Relaxed structures from a DFT study of Hf on Al's site in GaAl7N8 (Cm)

They can include metastable forms and reference structures, such as a clean host or a free molecule. Learned potentials proposed many of the starting structures, and made any amorphous part.

A periodic cell (Al27Ga4HfN32, atomic moments summing to 0.5 μB), relaxed in r2SCAN:
64
Lattice="-5.0094 -6.2314 -5.3961 5.0094 -6.2314 5.3961 -5.0098 -6.2314 5.3975" pbc="T T T"
Al -5.013 -7.784 -2.695
Al -2.554 -6.25 -1.856
Al -2.486 -9.362 -1.805
N -4.383 -9.349 -1.85
N -4.466 -6.233 -1.77
N -6.967 -9.24 -0.062
Ga -5.008 -9.312 -0.024
N -1.937 -9.35 -0.004
Al -0.03 -9.316 -0.02
N -1.984 -6.239 -0.023
Ga -0.033 -6.227 -0.01
N -1.902 -3.101 0.036
Al -0.001 -3.119 0.006
N -4.47 -10.942 0.925
Al -2.524 -10.895 0.91
N 0.495 -10.838 0.913
N -4.403 -7.754 0.931
Al -2.514 -7.793 0.883
N 0.602 -7.811 0.909
Al -2.506 -4.675 0.89
N 0.603 -4.645 0.915
N 0.58 -1.601 0.919
Hf -7.431 -11.043 0.983
N -6.873 -14.056 2.728
Al -4.993 -14.022 2.704
N -1.893 -14.008 2.696
N -1.934 -10.892 2.712
Al -0.033 -10.91 2.718
Al -5.005 -7.789 2.708
N -1.889 -7.814 2.658
Al 0.006 -7.799 2.684
N -1.899 -4.669 2.691
Al 0.002 -4.674 2.691
Al -4.923 -10.897 2.771
N -6.791 -10.861 2.906
Al -2.48 -6.262 3.525
N -4.414 -15.582 3.594
Al -2.52 -15.559 3.56
N -4.357 -12.48 3.573
Al -2.472 -12.466 3.616
N 0.623 -9.35 3.564
N -4.386 -9.319 3.617
Al -2.496 -9.324 3.617
N -4.379 -6.23 3.565
N 0.624 -6.237 3.556
Al 2.512 -6.226 3.575
Al 2.52 -9.306 3.658
N -1.782 -6.382 5.254
Al -0.01 -12.452 5.421
N -1.909 -12.433 5.419
N -1.967 -9.329 5.422
Ga -0.019 -9.345 5.411
Al 0.089 -6.285 5.351
N 3.024 -6.224 5.39
Ga 4.985 -6.241 5.403
Al -2.52 -13.976 6.297
Al -2.512 -10.889 6.306
N 0.614 -10.931 6.326
N 0.642 -7.773 6.327
Al 2.522 -7.786 6.316
Al -2.533 -7.748 6.347
N -1.896 -14.018 8.096
N -1.891 -10.912 8.095
Al 0.006 -10.903 8.1

A periodic cell (Al27Ga4HfN32, charge +1), relaxed in r2SCAN:
64
Lattice="-5.0094 -6.2314 -5.3961 5.0094 -6.2314 5.3961 -5.0098 -6.2314 5.3975" pbc="T T T"
Al -5.012 -7.846 -2.693
N -4.374 -9.371 -1.841
Al -2.484 -9.355 -1.811
Al -2.462 -6.275 -1.778
Al -2.433 -3.074 -1.774
N -4.369 -6.35 -1.73
N -1.902 -9.352 -0.002
N -6.961 -9.332 -0.014
Ga -5.011 -9.342 -0.012
N -1.95 -6.234 0.017
Ga -0.002 -6.228 0.017
N -1.892 -3.111 0.022
Al 0.006 -3.12 0.021
Al -5.01 -6.266 0.053
N 0.662 -10.871 0.782
Al -7.457 -10.908 0.857
N -4.427 -10.938 0.924
Al -2.545 -10.899 0.873
N -4.382 -7.78 0.939
Al -2.495 -7.8 0.909
N 0.615 -7.834 0.925
Al -2.498 -4.669 0.908
N 0.623 -4.641 0.928
N 0.614 -1.582 0.928
N -6.898 -14.03 2.694
Al -5.007 -14.015 2.694
N -1.896 -14.015 2.704
N -6.973 -10.909 2.704
Al -5.031 -10.905 2.705
N -1.977 -10.897 2.701
Hf 0.063 -10.901 2.701
Al -5.006 -7.791 2.697
N -1.895 -7.8 2.704
Al -0.001 -7.733 2.698
N -1.899 -4.669 2.7
Al -0.001 -4.673 2.699
N -4.375 -6.237 3.53
N -4.41 -15.57 3.565
Al -2.511 -15.579 3.582
N -4.415 -12.461 3.566
Al -2.532 -12.487 3.613
N -4.451 -9.347 3.61
Al -2.558 -9.318 3.609
N 0.677 -9.223 3.627
Al -2.484 -6.23 3.587
N 0.598 -6.208 3.597
Al 2.497 -6.222 3.581
Al -5.01 -15.549 5.342
Ga -5.027 -6.267 5.341
N -1.904 -12.464 5.396
N -1.966 -9.348 5.394
N -1.895 -6.244 5.387
Al 0.006 -6.233 5.388
N 3.044 -6.226 5.391
Ga -0.017 -9.32 5.453
Al -2.501 -14.019 6.304
Al -2.499 -10.911 6.307
N 0.614 -10.941 6.304
Al -2.502 -7.782 6.302
Al 2.51 -7.786 6.306
N 0.623 -7.734 6.329
N -1.888 -14.003 8.092
N -1.886 -10.909 8.094
Al 0.009 -10.906 8.09

A periodic cell (Al27Ga4HfN32, charge -1), relaxed in r2SCAN:
64
Lattice="-5.0094 -6.2314 -5.3961 5.0094 -6.2314 5.3961 -5.0098 -6.2314 5.3975" pbc="T T T"
Al -5.037 -7.802 -2.673
N -4.385 -9.343 -1.84
Al -2.49 -9.336 -1.805
Al -2.443 -6.257 -1.76
Al -2.277 -3.044 -1.809
N -4.328 -6.35 -1.713
N -6.914 -12.454 0.022
Ga -0.044 -12.446 -0.006
N -6.959 -9.325 0.005
Ga -5.01 -9.328 -0.002
N -1.911 -9.34 -0.001
N -1.93 -6.225 0.032
N -1.817 -3.117 0.022
N 0.614 -10.841 0.809
Al -7.508 -10.888 0.889
N -4.432 -10.946 0.887
Al -2.549 -10.908 0.862
N -4.373 -7.753 0.918
Al -2.491 -7.788 0.919
N 0.614 -7.787 0.88
Al -2.47 -4.652 0.93
N 0.586 -4.668 0.948
N 0.562 -1.515 0.968
Al -5.01 -14.047 2.641
N -2.048 -10.92 2.648
N -6.896 -14.012 2.72
N -1.926 -14.023 2.704
N -6.904 -10.925 2.702
Al -4.984 -10.911 2.68
Al -4.938 -7.761 2.693
N -1.866 -7.801 2.723
Al 0.046 -7.698 2.668
N -1.887 -4.66 2.738
Al -0.008 -4.653 2.714
Hf 0.064 -10.79 2.907
N 0.964 -9.079 3.395
N -4.413 -12.481 3.53
N -4.419 -15.558 3.588
Al -2.525 -15.573 3.604
Al -2.532 -12.471 3.601
N -4.432 -9.344 3.587
N -4.356 -6.236 3.591
Al -2.475 -6.23 3.62
N 0.602 -6.176 3.593
Al 2.505 -6.227 3.584
Al -2.481 -9.368 3.667
Ga -0.171 -9.547 5.254
Al -5.013 -15.542 5.366
N -1.93 -12.455 5.407
Ga -5.01 -12.448 5.377
Al -0.007 -12.401 5.446
Al -4.904 -9.325 5.433
Al 0 -6.275 5.386
N 3.018 -6.244 5.386
N -2.242 -9.3 5.522
N 0.565 -7.845 6.248
Al -2.499 -14.008 6.32
Al -2.543 -10.911 6.344
Al 2.469 -7.831 6.274
N 0.684 -10.968 6.428
Al -2.561 -7.73 6.357
N -1.787 -13.936 8.065
N -1.886 -10.9 8.122
Al 0.02 -10.908 8.135

A periodic cell (Al27Ga4HfN32, charge -1, atomic moments summing to 1.1 μB), relaxed in r2SCAN:
64
Lattice="-5.0094 -6.2314 -5.3961 5.0094 -6.2314 5.3961 -5.0098 -6.2314 5.3975" pbc="T T T"
Al -5.02 -7.809 -2.681
N -4.386 -9.36 -1.847
Al -2.497 -9.346 -1.81
Al -2.471 -6.256 -1.777
Al -2.289 -3.051 -1.763
N -4.354 -6.357 -1.725
N -6.909 -12.458 0.006
N -6.96 -9.325 -0.002
Ga -5.013 -9.321 -0.013
N -1.931 -9.34 -0.005
Al -0.022 -9.315 0.004
N -1.938 -6.218 0.019
Ga 0.002 -6.226 0.014
N -1.817 -3.112 0.055
N 0.656 -10.859 0.793
Al -7.474 -10.895 0.881
N -4.445 -10.938 0.885
Al -2.56 -10.913 0.869
Al -2.515 -7.775 0.908
N 0.624 -7.805 0.923
N -4.394 -7.745 0.915
Al -2.479 -4.655 0.927
N 0.62 -4.646 0.936
N 0.605 -1.55 0.943
N -2.087 -10.977 2.647
N -6.904 -14.02 2.706
Al -5.017 -14.029 2.685
N -1.911 -14.03 2.707
N -6.915 -10.907 2.707
Al -4.969 -10.911 2.694
Al -4.948 -7.764 2.693
Al -0.03 -7.813 2.703
N -1.949 -7.732 2.702
Al -0.005 -4.673 2.706
N -1.895 -4.649 2.725
Hf 0.079 -10.75 2.803
N -4.429 -15.559 3.602
Al -2.528 -15.569 3.602
N -4.428 -12.484 3.569
Al -2.535 -12.487 3.602
Al -2.446 -9.363 3.572
N -4.419 -9.338 3.599
N -4.384 -6.215 3.573
Al -2.502 -6.201 3.61
N 0.579 -6.218 3.577
Al 2.483 -6.242 3.57
N 0.923 -9.093 3.664
Ga -0.057 -9.421 5.345
N -1.929 -12.461 5.404
Al -0.017 -12.417 5.408
Al -4.938 -9.334 5.423
N -2.045 -9.313 5.436
Al 0.002 -6.258 5.378
N 3.026 -6.241 5.374
Ga 4.976 -6.23 5.381
Al -2.495 -14.009 6.318
Al -2.508 -10.902 6.307
Al -2.518 -7.755 6.32
N 0.593 -7.782 6.313
Al 2.488 -7.805 6.299
N 0.654 -10.937 6.378
N -1.812 -13.972 8.074
N -1.897 -10.905 8.103
Al 0.002 -10.894 8.121

A periodic cell (Al27Ga4HfN32, charge -3), relaxed in r2SCAN:
64
Lattice="-5.0094 -6.2314 -5.3961 5.0094 -6.2314 5.3961 -5.0098 -6.2314 5.3975" pbc="T T T"
Al -5.046 -7.791 -2.664
N -4.403 -9.37 -1.859
Al -2.516 -9.357 -1.817
Al -2.47 -6.25 -1.797
Al -2.065 -3.081 -1.793
N -4.345 -6.356 -1.723
Ga -0.072 -12.448 0.012
N -6.973 -9.333 0.003
Ga -5.027 -9.325 -0.018
N -1.946 -9.342 -0.013
Al -0.035 -9.317 0.015
Ga -0.01 -6.258 0.006
N -1.938 -6.216 -0.013
N -1.732 -3.131 0.074
N -4.442 -10.959 0.847
N 0.641 -10.853 0.79
Al -7.488 -10.902 0.895
Al -2.563 -10.924 0.869
Al -2.55 -7.751 0.875
N 0.602 -7.818 0.926
N -4.415 -7.74 0.864
Al -2.454 -4.655 0.93
N 0.58 -4.713 0.963
N 0.557 -1.501 0.981
N -2.131 -10.99 2.636
N -2.07 -7.641 2.645
Al -5.028 -14.056 2.658
N -6.914 -14.036 2.704
N -1.937 -14.039 2.707
N -6.823 -10.973 2.666
Al -4.907 -10.939 2.671
Al -4.883 -7.745 2.67
Al -0.023 -4.708 2.719
N -1.896 -4.633 2.75
Al -0.083 -7.926 2.751
Hf 0.129 -10.648 2.864
N 1.202 -9.098 3.515
N -4.447 -15.566 3.609
Al -2.547 -15.567 3.61
N -4.423 -12.522 3.558
Al -2.535 -12.485 3.598
N -4.483 -9.346 3.561
Al -2.268 -9.332 3.565
N 0.551 -6.264 3.579
Al 2.462 -6.293 3.563
N -4.408 -6.204 3.62
Al -2.54 -6.173 3.611
Ga -0.135 -9.529 5.216
N -1.956 -12.473 5.406
Al -0.032 -12.352 5.39
Al -4.796 -9.339 5.434
Al -0.016 -6.297 5.369
N 2.993 -6.26 5.37
N -1.918 -6.235 5.401
N -2.365 -9.31 5.479
Al -2.512 -14.022 6.342
Al -2.555 -10.925 6.316
Al 2.478 -7.855 6.267
N 0.562 -7.845 6.273
Al -2.577 -7.739 6.336
N 0.706 -10.985 6.463
N -1.731 -13.931 8.038
N -1.921 -10.922 8.112
Al -0.014 -10.91 8.139

A periodic cell (Al27Ga4HfN32, charge -3, atomic moments summing to 1.1 μB), relaxed in r2SCAN:
64
Lattice="-5.0094 -6.2314 -5.3961 5.0094 -6.2314 5.3961 -5.0098 -6.2314 5.3975" pbc="T T T"
Al -5.045 -7.797 -2.676
N -4.4 -9.372 -1.867
Al -2.509 -9.355 -1.821
N -4.348 -6.367 -1.763
Al -2.487 -6.245 -1.803
Al -2.148 -3.076 -1.804
Ga -0.046 -12.453 -0.001
N -6.953 -9.336 0.006
Ga -5.011 -9.328 -0.023
N -1.953 -9.348 -0.021
N -1.953 -6.222 -0.006
Ga -0.021 -6.247 -0.021
N -1.753 -3.131 0.048
Al -0.029 -9.349 0.102
N -4.437 -10.958 0.849
N 0.706 -10.913 0.77
Al -7.472 -10.917 0.899
Al -2.555 -10.915 0.874
Al -2.526 -7.775 0.887
N 0.642 -7.771 0.882
N -4.395 -7.74 0.872
Al -2.466 -4.652 0.923
N 0.563 -4.718 0.959
N 0.544 -1.513 0.969
Al -5.022 -14.064 2.67
N -6.907 -14.029 2.709
N -1.94 -14.047 2.71
N -6.819 -10.954 2.683
N -2.157 -10.966 2.663
Al -4.909 -10.929 2.67
Al -0.036 -7.862 2.673
Al -4.904 -7.753 2.665
N -1.991 -7.698 2.673
Al -0.028 -4.701 2.716
N -1.905 -4.647 2.744
Hf 0.005 -10.613 2.867
N -4.42 -12.514 3.544
N 1.12 -9.069 3.479
N -4.454 -15.573 3.637
Al -2.557 -15.579 3.622
Al -2.539 -12.492 3.603
N -4.442 -9.338 3.563
Al -2.382 -9.34 3.643
Al 2.474 -6.281 3.571
N -4.387 -6.224 3.589
Al -2.515 -6.2 3.617
N 0.566 -6.246 3.574
Ga -0.134 -9.488 5.219
N -1.925 -12.46 5.399
Al 0.001 -12.354 5.37
Al -4.805 -9.343 5.434
N -1.893 -6.255 5.403
Al 0 -6.301 5.369
N 3.006 -6.254 5.377
N -2.401 -9.322 5.531
Al -2.486 -14.013 6.322
Al -2.566 -10.94 6.336
Al 2.487 -7.851 6.272
N 0.578 -7.84 6.283
N 0.685 -10.955 6.44
Al -2.585 -7.738 6.354
N -1.744 -13.94 8.044
N -1.913 -10.928 8.118
Al -0.004 -10.907 8.14

A periodic cell (Al27Ga4HfN32, charge -2, atomic moments summing to 0.5 μB), relaxed in r2SCAN:
64
Lattice="-5.0094 -6.2314 -5.3961 5.0094 -6.2314 5.3961 -5.0098 -6.2314 5.3975" pbc="T T T"
Al -5.051 -7.79 -2.67
N -4.404 -9.362 -1.858
Al -2.512 -9.355 -1.814
Al -2.472 -6.253 -1.779
Al -2.141 -3.069 -1.798
N -4.363 -6.339 -1.714
N -6.922 -12.467 0.009
Ga -0.06 -12.446 -0.011
N -1.935 -9.351 -0.011
N -6.964 -9.332 -0.001
Ga -5.016 -9.336 -0.015
Al -0.026 -9.321 -0.002
N -1.949 -6.227 0.011
Ga -0.015 -6.245 -0.003
N -1.759 -3.127 0.052
N 0.643 -10.855 0.788
N -4.438 -10.958 0.863
Al -7.486 -10.9 0.892
Al -2.555 -10.926 0.87
N -4.384 -7.761 0.896
Al -2.512 -7.784 0.905
N 0.616 -7.807 0.901
Al -2.477 -4.65 0.913
N 0.575 -4.705 0.959
N 0.554 -1.499 0.974
N -2.097 -10.984 2.642
Al -5.028 -14.051 2.655
N -6.917 -14.026 2.717
N -1.939 -14.042 2.703
N -6.852 -10.956 2.684
Al -4.931 -10.933 2.677
Al -4.906 -7.763 2.684
Al -0.022 -7.849 2.707
N -1.968 -7.722 2.693
N -1.913 -4.651 2.73
Al -0.031 -4.692 2.713
Hf 0.114 -10.688 2.845
N 1.12 -9.088 3.493
N -4.444 -15.57 3.593
Al -2.546 -15.576 3.603
N -4.422 -12.512 3.553
Al -2.537 -12.491 3.595
N -4.439 -9.35 3.575
Al -2.36 -9.376 3.625
Al 2.476 -6.272 3.568
N -4.384 -6.212 3.583
Al -2.51 -6.205 3.612
N 0.566 -6.237 3.578
Ga -0.158 -9.469 5.223
N -1.933 -12.463 5.402
Al -0.017 -12.422 5.424
Al -4.826 -9.336 5.439
Al -0.01 -6.285 5.372
N 3.004 -6.256 5.369
N -2.336 -9.317 5.521
Al -2.501 -14.018 6.326
Al -2.56 -10.931 6.338
N 0.564 -7.834 6.268
Al 2.48 -7.845 6.268
N 0.653 -10.948 6.38
Al -2.578 -7.736 6.351
N -1.749 -13.939 8.044
N -1.912 -10.921 8.117
Al -0.008 -10.905 8.11

A periodic cell (Al27Ga4HfN32, atomic moments summing to 0.6 μB), relaxed in r2SCAN:
64
Lattice="-5.0094 -6.2314 -5.3961 5.0094 -6.2314 5.3961 -5.0098 -6.2314 5.3975" pbc="T T T"
Al -5.016 -7.852 -2.703
N -4.38 -9.373 -1.843
Al -2.49 -9.353 -1.816
Al -2.443 -6.286 -1.781
Al -2.398 -3.058 -1.785
N -4.317 -6.41 -1.745
N -6.966 -9.336 -0.009
Ga -5.016 -9.33 -0.012
N -1.917 -9.344 -0.009
N -1.934 -6.232 0.016
N -1.874 -3.115 0.019
N 0.622 -10.869 0.805
Al -7.499 -10.906 0.862
N -4.44 -10.94 0.901
Al -2.554 -10.901 0.862
Al -2.516 -7.789 0.901
N 0.602 -7.821 0.911
N -4.405 -7.745 0.911
Al -2.484 -4.669 0.916
N 0.609 -4.645 0.921
N 0.599 -1.576 0.923
N -6.889 -14.038 2.688
Al -5.004 -14.037 2.666
N -1.907 -14.016 2.697
N -6.967 -10.911 2.7
Al -5.027 -10.91 2.684
N -2.028 -10.898 2.666
Al -4.999 -7.769 2.679
N -1.901 -7.798 2.702
Al 0 -7.716 2.683
N -1.891 -4.666 2.712
Al -0.004 -4.668 2.697
Hf 0.058 -10.881 2.851
N -4.424 -12.47 3.544
N -4.416 -15.566 3.584
Al -2.519 -15.576 3.589
Al -2.535 -12.472 3.604
N -4.463 -9.342 3.585
Al -2.563 -9.336 3.603
N 0.76 -9.138 3.585
N -4.379 -6.24 3.557
Al -2.492 -6.227 3.596
N 0.594 -6.195 3.587
Al 2.493 -6.222 3.575
Al -5.02 -15.559 5.362
Ga -5.007 -12.46 5.394
N -1.942 -12.474 5.402
Al -0.024 -12.412 5.399
Ga -0.059 -9.442 5.362
Al -4.99 -9.346 5.406
N -2.03 -9.329 5.405
Al -0.001 -6.255 5.384
N -1.905 -6.239 5.393
N 3.029 -6.235 5.382
Ga 4.979 -6.249 5.364
Al -2.513 -14.023 6.303
Al -2.514 -10.909 6.3
Al -2.517 -7.774 6.307
N 0.591 -7.793 6.289
Al 2.481 -7.803 6.29
N 0.658 -10.949 6.378
N -1.869 -13.985 8.078
N -1.889 -10.907 8.091
Al 0.012 -10.907 8.114

A periodic cell (Al55Ga8HfN64, charge +1), relaxed in r2SCAN:
128
Lattice="-10.0192 -6.2314 0.0014 10.0192 -6.2314 -0.0014 -0.0004 -6.2314 10.7936" pbc="T T T"
N -1.914 -9.344 0
N -1.978 -6.228 0.002
N 3.11 -6.207 -0.001
Al 5.015 -6.221 0.001
N -1.92 -3.12 0.007
Al -0.006 -3.123 0.001
Al -2.502 -10.901 0.91
N 0.543 -10.869 0.928
Hf 2.574 -10.912 0.905
Al -7.512 -7.856 0.907
N -4.387 -7.775 0.933
Al -2.499 -7.797 0.916
N 0.613 -7.819 0.923
Al 7.52 -7.789 0.916
Al 2.502 -7.72 0.906
N 5.63 -7.745 0.932
N -4.466 -4.711 0.927
Al -2.525 -4.672 0.911
Al 2.499 -4.678 0.911
N 5.629 -4.708 0.929
N 0.603 -4.642 0.926
N 0.615 -1.591 0.924
Al 0.001 -14.023 2.708
N -1.915 -10.902 2.711
Al -0.037 -10.901 2.741
N -6.91 -7.78 2.7
Al -5.002 -7.794 2.708
N -1.893 -7.798 2.705
Al 0.002 -7.79 2.707
N 3.107 -7.792 2.699
Al 5.014 -7.784 2.708
N 8.126 -7.789 2.704
N -1.916 -4.67 2.699
Al -0.007 -4.671 2.704
N 3.108 -4.678 2.702
Al 5.01 -4.676 2.704
N 3.16 -10.909 2.843
Al -4.951 -4.678 2.76
Al -2.499 -12.466 3.605
N 0.597 -12.459 3.6
Al -7.501 -9.354 3.601
N 0.631 -9.35 3.564
N -4.423 -9.35 3.602
Al -2.523 -9.344 3.602
N 5.613 -9.335 3.609
Al 7.515 -9.34 3.601
N -4.372 -6.247 3.575
Al -2.477 -6.24 3.607
N 0.587 -6.231 3.599
Al 2.491 -6.226 3.596
N 5.628 -6.232 3.563
N 0.621 -3.116 3.562
Al 2.494 -12.496 3.653
Al 2.519 -9.315 3.658
N -1.905 -12.464 5.401
Al -0.002 -12.463 5.407
N 3.059 -12.471 5.422
Ga 5.012 -12.468 5.411
N -6.915 -9.349 5.4
Al -5.006 -9.348 5.401
N -1.959 -9.347 5.398
Ga -0.01 -9.347 5.407
N 3.114 -9.34 5.425
Al 5.021 -9.344 5.411
N 8.065 -9.349 5.397
Ga 10.015 -9.349 5.399
N -1.899 -6.232 5.404
Al 0.004 -6.23 5.402
N 3.049 -6.231 5.394
Ga 5.005 -6.232 5.398
Al -2.499 -14.019 6.305
N 0.612 -13.989 6.321
Al 2.504 -14.027 6.302
Al -7.513 -10.902 6.299
N -4.397 -10.873 6.32
Al -2.504 -10.909 6.303
N 0.617 -10.937 6.319
Al 2.511 -10.902 6.313
N 5.625 -10.874 6.323
Al 7.519 -10.909 6.304
N -4.391 -7.826 6.322
Al -2.5 -7.785 6.306
N 0.613 -7.756 6.321
Al 2.505 -7.791 6.302
N 5.629 -7.819 6.319
N 0.616 -4.706 6.324
N -1.896 -14.02 8.099
Al -0.002 -14.015 8.096
N 3.116 -14.008 8.08
N -6.905 -10.902 8.105
Al -4.998 -10.905 8.093
N -1.894 -10.909 8.096
Al 0.004 -10.908 8.096
N 3.11 -10.903 8.099
Al 5.009 -10.904 8.099
N 8.122 -10.91 8.1
Al -5.004 -7.784 8.092
N -1.895 -7.784 8.1
Al -0.001 -7.791 8.096
N 3.116 -7.814 8.079
Al 5.016 -7.801 8.089
Al -0.003 -4.675 8.096
Al 2.494 -15.548 8.932
Al -7.495 -12.498 8.936
N -4.375 -9.346 8.945
Al -2.495 -15.58 8.989
N 0.597 -15.578 8.996
N -4.406 -12.468 8.979
Al -2.504 -12.464 8.981
N 0.622 -12.464 8.961
Al 2.521 -12.456 8.992
N 5.6 -12.464 8.996
Al 7.5 -12.463 8.985
Al 2.496 -9.357 8.988
Al -2.477 -9.347 8.986
N 0.588 -9.348 8.997
N 5.632 -9.349 8.958
N 0.633 -6.231 8.958
N 3.094 -15.458 10.721
N -6.862 -12.589 10.724
Al -0.032 -15.548 10.778
Al -4.948 -12.513 10.769
Ga -0.018 -12.455 10.791
N 8.054 -12.466 10.79
N 3.055 -9.376 10.787
Ga 5.009 -9.362 10.792
Ga -4.953 -9.305 10.769
Ga -0.036 -6.266 10.771

A periodic cell (Al55Ga8HfN64, atomic moments summing to 0.5 μB), relaxed in r2SCAN:
128
Lattice="-10.0192 -6.2314 0.0014 10.0192 -6.2314 -0.0014 -0.0004 -6.2314 10.7936" pbc="T T T"
N -1.977 -6.227 -0.001
N 3.103 -6.199 0.001
Al 5.008 -6.219 0.001
N -1.93 -3.125 0.001
N 3.032 -3.105 0.016
Ga 4.983 -3.114 0.009
Ga -0.029 -0.021 0.004
Al -2.501 -10.897 0.906
N 0.51 -10.841 0.909
N -4.369 -7.774 0.937
Al -2.491 -7.8 0.915
N 0.606 -7.811 0.922
Al 7.513 -7.792 0.909
Al 2.498 -7.737 0.898
N 5.619 -7.749 0.926
N -4.459 -4.712 0.927
Al -2.528 -4.67 0.907
Al 2.498 -4.66 0.91
N 5.624 -4.702 0.926
N 0.6 -4.643 0.926
N 0.57 -1.615 0.918
Hf 2.588 -11.029 0.973
Al -7.546 -7.76 0.954
Al -5.007 -10.907 2.705
N -1.912 -10.902 2.708
Al -0.023 -10.918 2.717
N -6.868 -7.835 2.73
Al -4.989 -7.804 2.713
N -1.883 -7.803 2.706
Al 0.01 -7.798 2.706
N 3.107 -7.783 2.699
Al 5.014 -7.785 2.707
N 8.117 -7.791 2.701
Al 10.013 -7.789 2.702
N -1.913 -4.671 2.7
Al -0.005 -4.672 2.702
N 3.109 -4.687 2.702
Al -4.924 -4.671 2.769
N 3.231 -10.868 2.889
Al 2.464 -12.49 3.543
Al -2.493 -12.464 3.604
N 0.554 -12.47 3.62
Al -7.492 -9.365 3.607
N -4.405 -9.359 3.608
Al -2.513 -9.352 3.6
N 0.64 -9.358 3.56
N 5.634 -9.324 3.616
Al 7.523 -9.336 3.603
N -4.351 -6.252 3.573
Al -2.468 -6.245 3.606
N 0.587 -6.233 3.601
Al 2.494 -6.227 3.595
N 5.63 -6.232 3.564
N 0.623 -3.119 3.563
Al 2.534 -9.314 3.653
N -1.915 -12.463 5.409
Al -0.009 -12.465 5.409
N 3.038 -12.472 5.374
Ga 4.987 -12.47 5.391
N -6.916 -9.354 5.407
Ga -0.004 -9.352 5.401
N 8.068 -9.351 5.4
Al -5.009 -9.349 5.399
N -1.954 -9.347 5.399
N 3.112 -9.335 5.428
Al 5.017 -9.344 5.409
N -1.895 -6.232 5.405
Al 0.006 -6.232 5.405
N 3.048 -6.233 5.395
Ga 5.006 -6.232 5.397
Ga -0.001 -3.119 5.402
Al -2.502 -14.021 6.306
N 0.609 -13.991 6.32
Al 2.501 -14.017 6.285
Al -7.512 -10.902 6.303
N -4.398 -10.871 6.321
Al -2.506 -10.907 6.305
N 0.614 -10.939 6.319
Al 2.509 -10.912 6.294
N 5.619 -10.878 6.319
Al 7.514 -10.912 6.303
N -4.395 -7.823 6.318
Al -2.503 -7.785 6.304
N 0.612 -7.758 6.322
Al 2.504 -7.793 6.303
N 5.628 -7.821 6.319
N 0.616 -4.709 6.326
N -1.895 -14.023 8.097
Al -0.001 -14.018 8.092
N 3.106 -14.006 8.07
Al 5.003 -14.017 8.087
N -6.907 -10.899 8.098
Al -5.004 -10.905 8.095
N -1.89 -10.904 8.095
Al 0.008 -10.903 8.094
N 3.102 -10.898 8.096
Al 4.999 -10.904 8.098
N 8.114 -10.91 8.099
Al 10.014 -10.908 8.101
N -1.902 -7.784 8.1
Al -0.003 -7.789 8.101
N 3.114 -7.812 8.071
Al 5.012 -7.797 8.089
Al -7.488 -12.494 8.935
N -4.386 -9.345 8.948
Al -2.502 -15.578 8.992
N 0.588 -15.575 8.984
Al 2.487 -15.549 8.95
N -4.383 -12.467 8.963
Al -2.493 -12.463 8.974
N 0.617 -12.463 8.959
Al 2.518 -12.457 8.991
N 5.593 -12.464 8.992
Al 7.495 -12.463 8.988
Al -2.491 -9.348 8.987
N 0.586 -9.347 8.995
Al 2.496 -9.344 9.002
N 5.622 -9.348 8.961
N 0.632 -6.232 8.963
N 3.055 -15.47 10.727
N -6.796 -12.608 10.664
N -1.919 -15.569 10.786
Al -0.026 -15.546 10.772
Ga 5.013 -15.545 10.773
Al -4.925 -12.517 10.755
Ga -0.015 -12.453 10.792
N 8.044 -12.467 10.788
Al -0.016 -9.36 10.789

A periodic cell (Al27Ga4HfN32, charge +1), relaxed in HSE06:
64
Lattice="-5.0094 -6.2314 -5.3961 5.0094 -6.2314 5.3961 -5.0098 -6.2314 5.3975" pbc="T T T"
Al -5.004 -7.78 -2.701
N -4.38 -9.342 -1.854
Al -2.487 -9.35 -1.816
N -4.417 -6.225 -1.795
Al -2.517 -6.261 -1.741
N -6.926 -9.223 -0.072
Ga -4.96 -9.304 -0.028
N -1.937 -9.346 -0.007
Al -0.042 -9.318 -0.016
N -1.949 -6.238 0.035
Ga -0.004 -6.229 0.009
N -1.896 -3.106 0.038
Al 0.006 -3.115 0.013
Hf -7.447 -10.912 0.911
N -4.467 -10.936 0.919
Al -2.526 -10.9 0.902
N 0.526 -10.872 0.92
Al -2.503 -7.797 0.912
N 0.616 -7.826 0.916
N -4.392 -7.748 0.927
Al -2.497 -4.668 0.918
N 0.612 -4.643 0.923
N 0.618 -1.577 0.917
N -6.911 -14.006 2.7
Al -5.007 -14.014 2.701
N -1.89 -13.997 2.686
N -1.931 -10.901 2.698
Al -0.043 -10.901 2.735
Al -5.009 -7.792 2.702
N -1.891 -7.819 2.684
Al 0.005 -7.799 2.695
N -1.903 -4.668 2.721
Al 0.002 -4.672 2.699
Al -4.954 -10.905 2.755
N -6.862 -10.907 2.854
Al -2.519 -15.54 3.537
Al -2.49 -6.268 3.539
N -4.421 -15.576 3.599
N -4.377 -12.475 3.576
Al -2.486 -12.462 3.605
N 0.625 -9.351 3.565
N -4.408 -9.334 3.612
Al -2.511 -9.346 3.6
N -4.388 -6.232 3.562
N 0.602 -6.235 3.576
Al 2.498 -6.225 3.576
Al 2.518 -9.314 3.66
N -1.857 -6.358 5.323
Al 0.006 -12.451 5.408
N -1.896 -12.437 5.399
N -1.948 -9.372 5.393
Ga -0.003 -9.357 5.406
Al 0.056 -6.277 5.369
Ga 4.961 -6.262 5.373
N 3.023 -6.229 5.386
Al -2.506 -13.954 6.302
Al -2.504 -10.908 6.304
N 0.623 -10.933 6.324
Al -2.502 -7.846 6.303
N 0.621 -7.774 6.323
Al 2.508 -7.787 6.309
N -1.902 -14.024 8.096
N -1.895 -10.907 8.095
Al 0.003 -10.905 8.096
